Relaxed point defects in GaZn2ISe3 (P1)

Each is one defect in a periodic cell, named by the atoms that it adds and removes. Nearby atoms may have rearranged, and its site needn't be the most stable one. Unless it was free, the lattice is the bulk crystal's, which may come from another functional.

One I vacancy (Ga8I7Se24Zn16, charge +1), relaxed in r2SCAN+rVV10:
55
Lattice="-5.6216 -3.9195 7.9954 5.6526 4.0598 7.9372 -11.1818 8.0062 -0.0453" pbc="T T T"
Se -1.195 0.08 1.935
Se -6.932 4.181 1.989
Zn -8.343 6.218 2.024
Zn -2.553 2.061 2.066
Zn -11.007 4.241 3.839
Zn -5.445 4.263 3.882
Ga -11.156 8.044 3.92
Ga -5.559 8.001 3.922
Ga -5.624 0.061 3.989
Se -4.146 2.098 4.007
Se 1.482 2.086 3.996
Se -9.636 6.201 4.124
Se -4.016 6.186 4.112
Se -6.918 7.992 5.95
Se -6.979 0.023 6.007
Se -1.389 -0.018 5.973
Ga -2.796 1.966 6.04
I -1.348 4.143 6.025
I -12.565 4.194 6.004
Ga -8.293 9.944 5.957
Ga -8.362 1.981 6.089
I -7.007 4.217 6.06
Zn -0.16 0.685 7.903
I -4.081 6.094 7.933
I 1.52 6.118 7.923
Zn -5.424 8.323 7.904
Se -4.078 10.321 7.92
I -4.154 -1.9 7.971
Zn -5.515 0.341 7.979
Zn -11.111 0.386 7.994
Se -4.137 2.318 7.961
Se 1.572 2.265 7.957
Se -9.751 2.388 7.971
Se -6.746 4.122 9.873
Se -1.159 4.14 9.876
Se -12.351 4.181 9.862
Se -6.907 8.239 9.894
Se -6.952 0.247 9.966
Se -1.305 0.208 9.956
Zn -8.394 2.267 10.01
Zn -2.757 2.279 9.998
Zn -13.764 6.113 9.997
Zn -2.5 6.129 10.016
Zn 2.862 2.292 10.061
Zn -7.858 6.114 10.391
Zn -5.448 0.331 11.837
Zn 0.201 0.343 11.837
Ga -5.535 4.09 11.941
Se -4.072 6.143 11.962
Se -9.71 6.161 11.965
Se -4.017 2.245 12.087
Se 1.574 2.282 12.112
Se -6.919 4.074 13.95
I -1.352 0.23 13.991
Ga -8.305 6.029 14.036

One I vacancy (Ga8I7Se24Zn16, charge -1), loosely relaxed in r2SCAN+rVV10:
55
Lattice="-5.6216 -3.9195 7.9954 5.6526 4.0598 7.9372 -11.1818 8.0062 -0.0453" pbc="T T T"
Se -1.227 0.051 1.962
Se -6.941 4.159 1.979
Zn -8.371 6.222 2.014
Zn -2.545 2.04 2.058
Zn -5.416 4.208 3.849
Zn -11.032 4.274 3.843
Ga 0.057 0.123 3.979
Se -4.128 2.039 4.024
Ga -5.639 7.974 4.02
Se 1.533 2.099 4.078
Se -9.645 6.216 4.095
Se -4.043 6.162 4.09
Se -7.001 8.129 5.949
Se -6.975 -0.014 6.007
Se -1.311 0.013 6.021
Ga 3.483 2.705 6.006
I -1.359 4.149 5.988
I -12.581 4.157 6.028
I -6.983 4.162 6.01
Ga -8.367 1.943 6.073
Ga -2.73 1.93 6.072
Se 1.65 2.375 7.908
I 1.546 6.068 7.888
Zn -5.537 8.304 7.865
Se -4.121 10.285 7.915
I -4.185 -1.948 7.981
Zn -11.117 0.321 7.983
Zn -5.499 0.309 7.986
Zn 0.222 0.481 7.95
Se -9.752 2.314 7.966
Se -4.133 2.296 7.954
I -9.731 6.133 7.977
I -4.105 6.09 7.951
Se -1.166 4.137 9.877
Se -12.394 4.158 9.914
Se -6.794 4.16 9.907
Se -6.903 8.23 9.934
Se -6.967 0.244 9.954
Se -1.342 0.213 9.968
Zn -8.385 2.281 10.014
Zn -2.751 2.256 10
Zn 2.793 2.255 9.997
Zn -8.145 6.15 10.049
Zn -2.519 6.113 10.022
Zn -13.816 6.108 10.074
Zn -5.401 0.214 11.794
Zn 0.152 0.248 11.819
Ga -5.56 4.087 11.932
Ga 0.029 4.061 11.921
Se -9.743 6.136 12.001
Se -4.094 6.147 11.966
Se -4.055 2.217 12.065
Se 1.518 2.186 12.136
Se -6.938 4.076 13.945
Ga -8.353 6.023 14.027

One Se vacancy (Ga8I8Se23Zn16, charge +2), relaxed in r2SCAN+rVV10:
55
Lattice="-5.6216 -3.9195 7.9954 5.6526 4.0598 7.9372 -11.1818 8.0062 -0.0453" pbc="T T T"
Se -1.187 0.078 1.892
Se -6.893 4.157 1.955
Zn -8.735 5.682 1.958
Zn -2.545 2.058 2.067
Zn -11.042 4.213 3.917
Zn -5.462 4.202 3.908
Ga -11.209 8.01 3.891
Ga -5.594 0.066 3.978
Se -4.114 2.098 4.011
Se 1.47 2.071 4.049
Se -3.993 6.14 3.982
Se -9.625 6.192 4.103
Ga -5.147 8.082 4.416
Se -6.953 7.979 5.933
Se -6.971 0.018 5.985
Se -1.348 -0.005 5.973
I -6.966 4.173 6.042
I -1.353 4.171 6.037
Ga -8.286 10.014 6.02
Ga -8.368 1.961 6.06
Ga -2.741 1.962 6.051
I -12.542 4.191 6.114
I -4.119 -1.906 7.947
Zn -11.06 0.319 7.944
Zn 0.143 0.33 7.898
Zn -5.525 0.372 7.942
Se -4.116 2.316 7.947
Se 1.503 2.307 7.945
I -4.086 6.118 7.908
I 1.541 6.071 7.923
Se -4.136 10.33 7.858
Se -9.744 2.326 7.959
I -9.794 6.042 8.028
Zn -5.497 8.303 7.969
Zn -8.269 2.284 9.898
Se -6.712 4.155 9.86
Se -1.121 4.168 9.857
Se -6.914 0.225 9.96
Se -1.247 0.325 9.953
Zn 2.854 2.289 9.997
Zn -2.746 2.351 9.987
Zn -8.063 6.111 9.975
Zn -2.5 6.107 10.002
Se -6.902 8.246 9.962
Zn -2.952 -1.265 10.065
Zn -5.463 0.359 11.873
Zn 0.189 0.373 11.882
Ga -5.537 4.1 11.917
Se -4.073 6.152 11.948
Se -9.616 6.218 11.996
Se -4.009 2.26 12.076
Se 1.605 2.285 12.093
Se -6.909 4.053 13.939
I -1.342 0.267 14.013
Ga -8.218 6.033 14.062

One Se vacancy (Ga8I8Se23Zn16, charge -2), loosely relaxed in r2SCAN+rVV10:
55
Lattice="-5.6216 -3.9195 7.9954 5.6526 4.0598 7.9372 -11.1818 8.0062 -0.0453" pbc="T T T"
Se -6.958 4.185 1.937
Se -1.236 0.069 1.992
Zn -8.356 6.265 1.968
Zn -2.536 2.065 2.075
Zn -11.081 4.312 3.69
Zn -5.384 4.234 3.769
Ga 0.042 0.119 3.994
Se -4.131 2.057 4.019
Se -3.908 6.06 4.02
Se -9.657 6.215 4.044
Se 1.536 2.051 4.233
Ga -5.472 7.948 4.498
Se -6.963 0.043 6.015
Se -1.343 0.028 6.034
Ga -8.37 1.994 6.015
I -12.508 4.243 5.973
I -6.956 4.21 5.953
I -1.362 4.166 6.044
Ga -2.749 1.955 6.073
Ga -8.071 9.547 6.513
Zn -5.672 8.46 6.977
Se -4.09 10.254 7.802
Zn -11.145 0.399 7.943
Se -9.731 2.359 7.925
I 1.503 6.147 7.937
I -9.691 6.198 7.893
I -4.177 6.186 7.873
Zn -5.456 0.274 8.002
Se -4.135 2.297 7.968
I -4.069 -1.948 8.111
Zn 0.073 0.432 8.061
Se 1.377 2.426 8.114
Se -6.825 8.294 9.685
Se -6.776 4.191 9.842
Se -1.215 4.169 9.903
Zn -2.58 6.156 9.929
Se -6.9 0.231 9.978
Zn -2.748 2.239 10.02
Zn -8.336 2.286 9.951
Zn -8.067 6.245 9.976
Se -1.344 0.208 10.051
Zn 2.813 2.21 10.058
Se -12.321 4.14 10.279
Zn -13.737 6.077 10.254
Zn -5.382 0.21 11.884
Ga -5.579 4.114 11.884
Ga 0.04 4.077 11.92
Se -9.632 6.207 11.89
Se -4.105 6.177 11.912
Zn 0.177 0.297 11.952
Se -4.075 2.256 12.075
Se 1.568 2.259 12.173
Se -6.934 4.138 13.9
Ga -8.312 6.131 13.914
I -1.407 0.245 14.026

One Zn vacancy (Ga8I8Se24Zn15, charge -2), relaxed in r2SCAN+rVV10:
55
Lattice="-5.6216 -3.9195 7.9954 5.6526 4.0598 7.9372 -11.1818 8.0062 -0.0453" pbc="T T T"
Se -1.206 0.109 1.968
Zn -2.464 2.193 2.05
Se -6.911 4.181 1.974
Zn -8.342 6.216 2.02
Zn -5.37 4.21 3.846
Zn -11.006 4.258 3.844
Ga -5.602 0.081 3.984
Ga 0.049 0.118 3.999
Se -4.095 2.078 4.022
Se 1.418 2.151 4.063
Se -9.647 6.215 4.081
Se -4.006 6.183 4.052
I -1.301 4.125 5.936
Se -6.949 0.016 6.011
Se -1.369 0.006 5.995
Ga -8.374 1.932 6.045
I -6.955 4.147 6.001
I -12.583 4.189 6.005
Se -6.884 7.999 5.951
Ga -8.371 9.901 5.96
Ga -2.7 2.039 6.103
Zn -11.11 0.337 7.95
Se -9.735 2.32 7.946
I -4.064 6.108 7.927
I 1.532 6.093 7.945
Zn -5.442 8.332 7.934
Se -4.069 10.316 7.911
I -4.137 -1.87 7.996
Zn 0.045 0.35 7.983
Se -4.13 2.306 7.97
Se 1.503 2.277 7.964
I -9.709 6.13 7.95
Zn -5.581 0.373 8.079
Se -1.159 4.147 9.883
Se -12.411 4.2 9.9
Se -6.8 4.176 9.881
Se -6.891 8.253 9.922
Se -1.375 0.244 9.979
Zn -8.286 2.172 9.956
Zn 2.865 2.304 10.004
Zn -8.124 6.142 10.036
Zn -2.49 6.13 10.03
Se -6.813 0.278 10.122
Zn -2.843 2.312 10.08
Zn -13.837 6.146 10.127
Zn 0.142 0.326 11.83
Ga -5.513 4.032 11.882
Ga -11.162 4.09 11.913
Se -4.09 6.175 11.941
Se -9.711 6.167 11.974
Se -4.096 2.231 12.095
Se 1.556 2.258 12.073
Se -6.92 4.092 13.916
I -1.365 0.191 14.015
Ga -8.312 6.021 14.007

One Ga vacancy (Ga7I8Se24Zn16, charge -3), relaxed in r2SCAN+rVV10:
55
Lattice="-5.6216 -3.9195 7.9954 5.6526 4.0598 7.9372 -11.1818 8.0062 -0.0453" pbc="T T T"
Se -1.225 0.064 1.97
Se -6.914 4.178 2
Zn -8.337 6.253 2.021
Zn -2.533 2.041 2.057
Zn -11.035 4.308 3.79
Zn -5.367 4.239 3.855
Ga 0.075 0.205 3.955
Se -4.118 2.067 4.035
Se -3.982 6.178 4.046
Ga -5.614 7.992 4.044
Se -9.658 6.241 4.07
Se 1.559 2.09 4.18
Se -6.967 8.042 5.908
Se -6.97 0.018 6.001
Se -1.29 0.015 6.013
I -12.549 4.167 6.01
I -6.979 4.219 5.994
I -1.364 4.161 5.985
Ga -2.7 1.918 6.074
Ga -8.326 1.984 6.06
Zn -5.576 8.365 7.782
Se 1.573 2.355 7.927
I 1.491 6.097 7.932
Se -4.057 10.277 7.913
I -4.101 -1.914 8.027
Zn -5.478 0.29 7.97
Zn -11.113 0.356 7.988
Zn 0.186 0.523 8.018
Se -9.721 2.331 7.955
Se -4.111 2.289 7.954
I -9.724 6.135 7.973
I -4.061 6.128 7.958
Se -6.932 0.237 9.947
Zn 2.71 2.288 9.947
Se -12.37 4.18 9.92
Se -6.777 4.184 9.88
Se -1.167 4.151 9.91
Se -6.897 8.261 9.895
Se -1.306 0.199 9.981
Zn -2.7 2.209 10.007
Zn -8.336 2.279 9.985
Zn -2.507 6.128 10.042
Zn -8.14 6.182 10.041
Zn -13.808 6.136 10.193
Zn -5.349 0.161 11.799
Ga -5.552 4.093 11.909
Ga 0.078 4.054 11.929
Zn 0.078 0.368 11.983
Se -9.707 6.163 11.965
Se -4.087 6.166 11.971
Se -4.061 2.234 12.052
Se 1.608 2.252 12.138
Se -6.913 4.103 13.935
I -1.398 0.192 13.999
Ga -8.357 6.042 13.976

One interstitial I atom (Ga8I9Se24Zn16, charge +1), loosely relaxed in r2SCAN+rVV10:
57
Lattice="-5.6216 -3.9195 7.9954 5.6526 4.0598 7.9372 -11.1818 8.0062 -0.0453" pbc="T T T"
Se -1.116 0.125 1.956
Se -7.035 4.221 1.987
Zn -8.47 6.273 2.047
Zn -2.467 2.099 2.07
Zn -5.406 4.236 3.756
Zn -10.999 4.353 3.942
Ga 0.011 0.097 4.038
Se -4.091 2.128 3.955
Se 1.474 2.142 4.104
Se -4.101 6.225 4.064
Se -9.619 6.273 4.205
Se -6.794 -0.064 5.911
Ga -8.195 1.824 5.89
I -6.886 4.091 5.946
I -12.76 4.263 5.921
Se -6.862 8.074 5.94
Se -1.414 0.097 6.026
Ga -2.808 2.045 6.049
I -1.395 4.241 6.022
Ga -8.27 10.016 6.041
I -4.117 6.117 7.919
Zn -0.167 8.042 7.876
Zn -5.424 8.368 7.922
Se -4.123 10.378 7.909
I -4.135 -1.849 7.985
Zn -5.449 0.386 7.967
Zn -0.137 0.745 7.998
Se -9.402 1.432 7.97
Se -4.155 2.4 7.968
Se 1.528 2.5 7.963
I -9.816 3.956 8.009
I 1.531 6.014 7.952
I -9.504 6.835 7.975
Se -6.724 4.216 9.897
Se -1.189 4.221 9.851
Se -6.809 0.255 10.025
Se -1.408 0.352 10.018
Zn 2.94 2.314 9.965
Zn -2.806 2.387 10.039
Se -12.586 4.272 9.957
Zn -2.581 6.163 10.029
Se -6.777 8.311 9.96
Zn -2.67 -1.73 10.122
Zn -8.171 2.288 10.235
Zn -8.003 6.231 10.16
Zn 0.198 0.381 11.81
Ga 0.14 4.119 11.809
Zn -5.367 0.367 11.943
Ga -11.217 4.186 11.873
Ga -5.541 4.161 11.949
Se -9.733 6.2 11.923
Se 1.642 2.288 12.011
Se -4.109 6.207 12.006
Se -4.014 2.345 12.155
Se -7.067 4.083 13.847
I -1.306 0.281 13.998
Ga -8.399 6.077 14

One interstitial I atom (Ga8I9Se24Zn16, charge -1), loosely relaxed in r2SCAN+rVV10:
57
Lattice="-5.6216 -3.9195 7.9954 5.6526 4.0598 7.9372 -11.1818 8.0062 -0.0453" pbc="T T T"
Se -1.284 0.064 1.767
Zn -2.566 2.078 2.061
Se -6.87 4.146 2.106
Zn -8.219 6.137 2.431
Ga -0.183 -0.079 3.866
Zn -11.14 4.235 3.865
Zn -5.317 4.236 3.91
Ga -5.61 0.059 3.989
Se 1.24 1.87 3.974
Se -4.105 2.086 4.046
Se -3.993 6.224 4.101
Se -9.795 6.176 4.243
Se -6.978 0.009 6.021
Se -1.482 -0.028 5.96
I -6.996 4.174 5.997
I -1.373 4.186 6.039
Se -6.865 8.097 5.958
Ga -8.559 9.83 6.001
Ga -8.406 1.949 6.056
Ga -2.763 1.961 6.088
I -12.618 4.239 6.071
I -9.813 6.077 7.846
I -4.102 6.089 7.938
Zn -0.114 0.203 8.028
Zn -5.556 0.421 8.03
Zn -11.312 0.514 7.95
Se 1.273 2.141 7.981
Se -9.762 2.363 7.956
Se -4.153 2.378 7.953
Zn -5.458 8.344 8.001
I -4.053 -1.7 8.116
I 1.324 6.264 8.074
Se -3.816 10.022 8.358
Se -6.762 4.135 9.719
Zn -8.081 6.09 9.744
Zn 2.765 2.288 9.87
Se -1.205 4.175 9.914
Se -6.969 8.242 9.901
Se -6.954 0.256 10.026
Zn -8.376 2.296 9.989
Zn -2.818 2.334 10.017
Se -12.434 4.155 9.973
Zn -2.546 6.164 10.035
Se -1.424 0.244 10.09
Zn -13.793 6.122 10.216
Se -9.539 6.079 11.669
Zn -10.844 8.283 11.663
Zn -5.388 0.321 11.931
Se -4.3 2.516 11.943
Ga -11.101 4.195 11.917
Ga -5.802 4.327 11.872
Se 1.61 2.325 11.986
Se -4.139 6.218 11.951
I -2.784 0.408 13.615
Se -7.102 4.304 13.913
Ga -8.626 6.293 14.054
I -10.93 7.78 14.17

One interstitial Se atom (Ga8I8Se25Zn16, charge -2), loosely relaxed in r2SCAN+rVV10:
57
Lattice="-5.6216 -3.9195 7.9954 5.6526 4.0598 7.9372 -11.1818 8.0062 -0.0453" pbc="T T T"
Se -1.24 0.07 1.944
Zn -8.484 6.218 1.867
Se -6.98 4.214 2.01
Zn -2.555 2.06 2.074
Zn -11.069 4.275 3.837
Zn -5.399 4.292 3.842
Ga -5.586 0.045 3.992
Ga -0.015 0.064 3.967
Se 1.472 2.048 4.036
Se -4.123 2.101 4.038
Se -9.673 6.216 4.008
Se -4.093 6.283 4.087
Ga -5.917 7.93 4.085
Se -1.331 -0.006 6.023
Se -6.988 0.116 5.99
Ga -8.413 2 6.043
I -6.991 4.138 5.99
I -1.365 4.15 5.997
Ga -8.155 9.729 6
Ga -2.74 1.919 6.076
I -12.462 4.235 6.071
Se -7.222 7.425 6.164
Zn -5.469 8.31 7.656
Se -4.048 10.267 7.7
Se -4.159 2.329 7.924
Se 1.57 2.313 7.87
I -4.017 6.088 7.917
I -4.124 -1.86 8
Zn -5.535 0.34 7.989
Zn -11.162 0.426 8.014
Zn 0.157 0.373 8.014
Se -9.742 2.355 7.981
I -9.805 6.064 8.102
I 1.327 6.124 8.089
Se -6.603 4.039 9.755
Zn -7.733 6.163 9.791
Se -6.731 8.345 9.772
Se -1.361 0.292 9.945
Se -12.482 4.094 9.873
Se -1.199 4.133 9.918
Se -6.983 0.261 9.982
Zn 2.832 2.219 9.964
Zn -2.805 2.26 9.98
Zn -8.386 2.365 10.033
Zn -2.498 6.144 10.029
Zn -13.719 6.146 10.067
Se -9.112 6.21 11.689
Zn -5.416 0.261 11.834
Ga -5.569 4.079 11.893
Se -4.122 6.158 11.926
Zn -0.162 0.485 12.064
Se -4.056 2.24 12.074
Se 1.542 2.223 12.053
Se -11.71 6.246 12.911
Ga -8.209 6.059 13.81
Se -6.852 4.07 13.944
I -1.6 0.907 14.281

One interstitial Zn atom (Ga8I8Se24Zn17, charge +2), relaxed in r2SCAN+rVV10:
57
Lattice="-5.6216 -3.9195 7.9954 5.6526 4.0598 7.9372 -11.1818 8.0062 -0.0453" pbc="T T T"
Se -1.187 0.087 1.912
Se -6.946 4.164 2.001
Zn -8.443 6.101 1.993
Zn -2.544 2.06 2.072
Zn -10.963 4.279 3.768
Zn -5.404 4.226 3.856
Ga -5.606 0.068 3.974
Ga -0.006 0.064 3.959
Se -4.119 2.095 4.011
Se 1.488 2.092 4.015
Se -9.633 6.228 4.107
Se -4.021 6.184 4.113
Se -6.906 8.031 5.938
Se -6.973 0.031 5.995
Se -1.381 0.001 5.972
Ga -8.311 1.996 5.973
I -12.642 4.208 5.967
I -6.96 4.189 6.035
I -1.345 4.168 6.028
Ga -8.302 9.989 5.995
Ga -2.759 1.978 6.057
I -4.162 -1.875 7.946
Zn -0.005 0.467 7.928
Se -4.135 2.349 7.949
Se 1.504 2.318 7.941
I -4.094 6.125 7.921
I 1.545 6.069 7.912
I -9.595 6.229 7.935
Zn -5.469 8.335 7.936
Se -4.124 10.35 7.905
Zn -11.202 0.208 7.991
Zn -5.51 0.384 7.971
Se -9.644 2.124 8.017
Zn -11.041 4.068 8.099
Se -6.732 4.156 9.867
Se -1.153 4.16 9.867
Se -6.913 8.267 9.929
Zn -2.657 -1.741 10.032
Se -6.915 0.236 9.983
Se -1.327 0.263 9.956
Zn -2.765 2.312 9.986
Zn 2.838 2.319 10.002
Se -12.51 4.185 10.008
Zn -2.525 6.108 10.001
Zn -8.253 2.277 10.131
Zn -8.024 6.13 10.148
Zn 0.162 0.375 11.838
Zn -5.42 0.336 11.869
Ga -5.539 4.094 11.922
Ga -11.101 4.137 11.988
Se -9.698 6.196 11.973
Se -4.105 6.17 11.953
Se -4.01 2.273 12.091
Se 1.583 2.284 12.086
Se -6.939 4.054 13.926
I -1.345 0.255 14
Ga -8.383 5.936 14.042

One interstitial Ga atom (Ga9I8Se24Zn16, charge +3), loosely relaxed in r2SCAN+rVV10:
57
Lattice="-5.6216 -3.9195 7.9954 5.6526 4.0598 7.9372 -11.1818 8.0062 -0.0453" pbc="T T T"
Se -1.187 0.087 1.894
Se -6.953 4.155 2.013
Zn -8.484 6.045 1.981
Zn -2.545 2.06 2.074
Zn -10.924 4.293 3.723
Ga -0.009 0.075 3.94
Zn -5.399 4.218 3.86
Ga -5.603 0.072 3.98
Se -4.12 2.099 4.006
Se 1.495 2.091 3.995
Ga -5.453 8.047 4.028
Se -9.622 6.244 4.114
Se -4.013 6.172 4.13
Se -1.393 0.003 5.947
Ga -8.291 2.012 5.933
Se -6.925 8.026 5.933
Se -6.985 0.035 5.998
I -12.61 4.218 6.017
I -6.96 4.199 6.041
I -1.332 4.159 6.024
Ga -8.305 10.001 5.978
Ga -2.766 1.989 6.053
I -4.181 -1.869 7.932
Zn -0.062 0.525 7.894
Se 1.512 2.304 7.933
Se -4.134 2.365 7.948
I -4.094 6.133 7.926
I 1.56 6.081 7.902
I -9.613 6.195 7.946
Zn -5.488 8.323 7.941
Se -4.153 10.357 7.907
Zn -11.238 0.162 8.002
Zn -5.506 0.408 7.96
Se -9.655 2.12 8.035
Ga -11.034 4.051 8.125
Se -1.324 0.269 9.942
Se -6.714 4.153 9.866
Se -1.131 4.152 9.864
Se -6.929 8.269 9.94
Zn -2.685 -1.701 9.999
Se -6.909 0.232 9.972
Zn -2.765 2.324 9.981
Zn 2.829 2.337 10.002
Se -12.508 4.173 10.003
Zn -2.516 6.084 9.998
Zn -8.208 2.275 10.188
Zn -7.984 6.118 10.212
Zn 0.145 0.401 11.834
Zn -5.415 0.342 11.863
Ga -5.514 4.078 11.922
Se -4.109 6.175 11.946
Se -9.701 6.204 11.986
Se -3.989 2.266 12.095
Se 1.589 2.283 12.089
Se -6.937 4.047 13.921
I -1.35 0.261 13.995
Ga -8.414 5.892 14.064

One interstitial Ga atom (Ga9I8Se24Zn16, charge +1), relaxed in r2SCAN+rVV10:
57
Lattice="-5.6216 -3.9195 7.9954 5.6526 4.0598 7.9372 -11.1818 8.0062 -0.0453" pbc="T T T"
Se -1.168 0.084 1.955
Se -6.966 4.202 2.009
Zn -8.362 6.235 2.045
Zn -2.45 2.057 2.265
Zn -11.012 4.266 3.862
Zn -5.416 4.259 3.851
Se 1.505 2.055 4.039
Ga -11.148 8.022 3.957
Se -4.156 2.063 4.051
Se -9.616 6.2 4.129
Se -4.009 6.196 4.068
I -1.555 4.201 5.905
Se -6.844 7.886 5.949
Se -6.995 -0.03 5.984
Se -1.354 0.006 6.009
I -6.943 4.146 6.02
I -12.581 4.184 6.011
Ga -8.235 9.793 6.019
Ga -2.811 1.897 6.091
Ga -8.355 1.951 6.061
Ga 1.497 4.442 6.221
Zn -5.51 0.316 7.936
Se -9.73 2.41 7.94
I -9.693 6.139 7.931
I -4.086 6.081 7.938
Zn -5.417 8.324 7.945
Se -4.055 10.301 7.928
I -4.127 -1.895 7.995
Zn 0.061 0.308 7.999
Zn -11.267 0.584 7.974
Se 1.57 2.218 7.99
Se -4.168 2.318 7.97
I 1.487 6.348 8.19
Se -6.772 4.168 9.85
Se -1.136 4.164 9.839
Se -6.947 0.257 9.925
Zn -2.724 2.311 9.936
Se -12.382 4.172 9.872
Se -6.867 8.232 9.925
Se -1.351 0.251 9.998
Zn -8.374 2.309 9.983
Zn -13.739 6.133 10.032
Zn -8.116 6.139 10.005
Zn -2.509 6.133 10.006
Zn 2.924 2.258 10.075
Zn -5.445 0.338 11.761
Zn 0.234 0.308 11.793
Ga -11.155 4.109 11.893
Ga 0.027 4.077 11.904
Ga -5.596 4.208 11.896
Se -9.688 6.152 11.945
Se -4.074 2.343 11.983
Se -4.069 6.178 11.955
Se 1.584 2.26 12.106
Se -6.941 4.094 13.926
Ga -8.337 6.05 13.998
I -1.151 0.074 14.101

Se in place of one I atom (Ga8I7Se25Zn16, charge -1), relaxed in r2SCAN+rVV10:
56
Lattice="-5.6216 -3.9195 7.9954 5.6526 4.0598 7.9372 -11.1818 8.0062 -0.0453" pbc="T T T"
Se -1.196 0.074 1.95
Se -6.932 4.175 1.985
Zn -8.357 6.226 2.009
Zn -2.536 2.054 2.066
Zn -5.402 4.23 3.847
Zn -11.031 4.266 3.835
Ga 0.039 0.08 3.978
Se -4.116 2.068 4.024
Se 1.53 2.09 4.028
Se -9.638 6.206 4.092
Se -4.031 6.19 4.081
Se -6.939 8.059 5.938
Se -6.964 0.004 6.004
Se -1.32 0.002 6.008
I -12.571 4.172 6.014
I -6.956 4.165 6.011
I -1.344 4.151 6.002
Ga -8.113 10.206 6.012
Ga -2.733 1.934 6.07
Ga -8.354 1.95 6.069
Se 1.548 2.327 7.929
I -9.687 6.114 7.946
I -4.091 6.119 7.942
I 1.543 6.103 7.915
Zn -5.49 8.352 7.903
Se -4.076 10.311 7.904
I -4.156 -1.925 7.976
Zn -11.117 0.339 7.987
Zn -5.49 0.321 7.977
Zn 0.162 0.377 7.981
Se -9.737 2.321 7.963
Se -4.123 2.31 7.955
Se -1.166 4.148 9.884
Se -12.388 4.176 9.897
Se -6.775 4.16 9.888
Se -6.904 8.238 9.917
Se -6.932 0.247 9.972
Se -1.276 0.235 9.975
Zn -2.725 2.233 9.993
Zn -8.361 2.282 10.002
Zn 2.825 2.275 10.001
Zn -2.507 6.126 10.028
Zn -13.745 6.173 10.012
Zn -8.138 6.137 10.055
Zn -5.384 0.281 11.831
Ga -11.177 4.138 11.947
Ga -5.557 4.097 11.922
Ga 0.057 4.071 11.919
Se -9.717 6.177 11.979
Se -4.083 6.157 11.963
Zn -0.024 0.319 12.091
Se 1.545 2.219 12.077
Se -4.025 2.259 12.075
Se -6.922 4.072 13.945
Se -1.388 0.27 14.006
Ga -8.335 6.019 13.995

Se in place of one Zn atom (Ga8I8Se25Zn15, charge +2), relaxed in r2SCAN+rVV10:
56
Lattice="-5.6216 -3.9195 7.9954 5.6526 4.0598 7.9372 -11.1818 8.0062 -0.0453" pbc="T T T"
Se -1.167 0.088 1.903
Se -6.956 4.197 2.017
Zn -8.398 6.232 2.026
Zn -2.513 2.055 2.057
Zn -11.051 4.278 3.857
Zn -5.431 4.299 3.868
Ga -11.165 8.024 3.909
Ga -5.563 8.042 3.943
Ga -5.535 0.047 4.019
Se -4.135 2.105 3.984
Se 1.491 2.081 4.029
Se -9.635 6.199 4.128
Se -4.016 6.214 4.113
Se -6.98 0.011 5.974
Se -1.358 -0.019 5.977
Ga -2.716 1.933 5.972
I -12.567 4.164 6.031
I -1.393 4.163 5.99
Se -6.916 8.006 5.963
Ga -8.276 9.963 6.013
Ga -8.362 1.982 6.084
I -6.917 4.157 6.081
Zn 0.208 0.37 7.826
Se -4.198 2.371 7.826
Se 1.512 2.352 7.935
I -4.073 6.124 7.925
Zn -5.455 8.361 7.934
Se -4.105 10.348 7.919
I -4.1 -1.848 7.95
Zn -5.542 0.31 7.966
Zn -11.156 0.392 8.016
Se -9.731 2.32 7.982
I 1.364 6.03 8.028
I -9.75 6.093 7.987
Se -1.09 4.183 9.815
Se -1.197 0.15 9.94
Se -12.39 4.163 9.893
Se -6.734 4.152 9.9
Se -6.89 8.232 9.915
Se -6.95 0.266 9.956
Zn -8.376 2.318 10.027
Zn 2.902 2.266 9.962
Zn -13.807 6.074 10.037
Zn -8.099 6.135 10.027
Zn -2.559 6.183 10.017
Se -2.77 2.187 10.062
Zn -5.465 0.251 11.846
Zn 0.273 0.301 11.932
Ga -5.621 4.2 11.98
Se -9.682 6.151 11.974
Se -4.073 6.167 11.976
Se 1.628 2.271 12.057
Se -4.1 2.262 12.297
I -1.363 0.275 13.998
Se -6.953 4.077 13.986
Ga -8.341 6.045 14.039

Se in place of one Ga atom (Ga7I8Se25Zn16, charge +1), loosely relaxed in r2SCAN+rVV10:
56
Lattice="-5.6216 -3.9195 7.9954 5.6526 4.0598 7.9372 -11.1818 8.0062 -0.0453" pbc="T T T"
Se -1.259 -0.003 1.901
Se -6.925 4.167 1.978
Zn -8.31 6.21 1.961
Zn -2.561 2.101 2.099
Zn -5.404 4.258 3.848
Zn -11.101 4.135 3.866
Ga -5.605 0.054 3.98
Se -0.045 0.055 3.975
Se -4.118 2.089 4.037
Se 1.735 2.337 4.001
Se -9.697 6.134 4.076
Se -3.996 6.182 4.107
Se -6.912 8.031 5.948
Se -6.942 0.039 6.014
I -1.327 4.118 6.016
I -12.584 4.152 6.043
I -7.039 4.23 5.957
Ga -8.228 10.029 6.025
Se -1.537 -0.126 6.132
Ga -8.363 1.966 6.076
Ga -2.782 1.96 6.097
Se 1.478 2.339 7.907
I -9.73 6.116 7.945
I -4.085 6.092 7.922
I 1.55 6.103 7.947
Zn -5.439 8.316 7.919
Se -4.089 10.314 7.919
I -4.12 -1.874 8.048
Zn -11.117 0.363 7.971
Zn -5.505 0.361 8.007
Zn 0.118 0.354 7.963
Se -9.735 2.334 7.969
Se -4.154 2.353 7.981
Se -6.762 4.145 9.864
Se -12.359 4.159 9.901
Se -1.145 4.165 9.874
Se -6.901 8.21 9.898
Se -6.923 0.246 10.001
Se -1.268 0.312 9.975
Zn 2.748 2.131 9.965
Zn -8.365 2.283 10.006
Zn -2.754 2.313 10.013
Zn -8.131 6.103 10.018
Zn -2.514 6.129 10.004
Zn -13.611 6.198 10.005
Zn 0.218 0.316 11.874
Zn -5.382 0.384 11.851
Ga -11.146 4.105 11.941
Ga -5.577 4.116 11.918
Se -4.08 6.137 11.955
Se -9.689 6.156 11.976
Se -4.007 2.321 12.107
Se 1.597 2.276 12.09
Se -6.927 4.058 13.946
Ga -8.328 5.999 14.022
I -1.261 0.301 14.094
